Relaxed crystal structures

GdAgAl (P-62m), relaxed in r2SCAN:
{"group": "P-62m", "cell": {"a": 7.194, "c": 4.337}, "sites": [["Gd", "3f", 0.4188, 0, 0], ["Al", "3g", 0.7659, 0, 0.5], ["Ag", "1a", 0, 0, 0], ["Ag", "2d", "1/3", "2/3", 0.5]]}

GdAuAl (P-62m), relaxed in r2SCAN:
{"group": "P-62m", "cell": {"a": 7.221, "c": 4.218}, "sites": [["Gd", "3f", 0.4188, 0, 0], ["Al", "3g", 0.7637, 0, 0.5], ["Au", "1a", 0, 0, 0], ["Au", "2d", "1/3", "2/3", 0.5]]}

Gd3Ag2AuAl3 (P-62m), relaxed in r2SCAN:
{"group": "P-62m", "cell": {"a": 7.234, "c": 4.266}, "sites": [["Gd", "3f", 0.4158, 0, 0], ["Al", "3g", 0.7665, 0, 0.5], ["Au", "1a", 0, 0, 0], ["Ag", "2d", "1/3", "2/3", 0.5]]}

Gd3PdAg2Al3 (P-62m), relaxed in r2SCAN:
{"group": "P-62m", "cell": {"a": 7.126, "c": 4.34}, "sites": [["Gd", "3f", 0.4092, 0, 0], ["Al", "3g", 0.7726, 0, 0.5], ["Pd", "1a", 0, 0, 0], ["Ag", "2d", "1/3", "2/3", 0.5]]}

Gd3PdAl5 (P-62m), relaxed in r2SCAN:
{"group": "P-62m", "cell": {"a": 7.049, "c": 4.401}, "sites": [["Gd", "3f", 0.4132, 0, 0], ["Al", "3g", 0.7679, 0, 0.5], ["Pd", "1a", 0, 0, 0], ["Al", "2d", "1/3", "2/3", 0.5]]}

Gd3CuAl5 (P-62m), relaxed in r2SCAN:
{"group": "P-62m", "cell": {"a": 7.031, "c": 4.351}, "sites": [["Gd", "3f", 0.4086, 0, 0], ["Al", "3g", 0.7666, 0, 0.5], ["Cu", "1a", 0, 0, 0], ["Al", "2d", "1/3", "2/3", 0.5]]}

Gd3AuAl5 (P-62m), relaxed in r2SCAN:
{"group": "P-62m", "cell": {"a": 7.1, "c": 4.388}, "sites": [["Gd", "3f", 0.4186, 0, 0], ["Al", "3g", 0.7613, 0, 0.5], ["Au", "1a", 0, 0, 0], ["Al", "2d", "1/3", "2/3", 0.5]]}

Gd3PtAl5 (P-62m), relaxed in r2SCAN:
{"group": "P-62m", "cell": {"a": 7.087, "c": 4.341}, "sites": [["Gd", "3f", 0.413, 0, 0], ["Al", "3g", 0.7697, 0, 0.5], ["Pt", "1a", 0, 0, 0], ["Al", "2d", "1/3", "2/3", 0.5]]}

Gd3PdAl5 (P-62m), relaxed in PBE:
{"group": "P-62m", "cell": {"a": 7.076, "c": 4.405}, "sites": [["Gd", "3f", 0.4146, 0, 0], ["Al", "3g", 0.7668, 0, 0.5], ["Pd", "1a", 0, 0, 0], ["Al", "2d", "1/3", "2/3", 0.5]]}
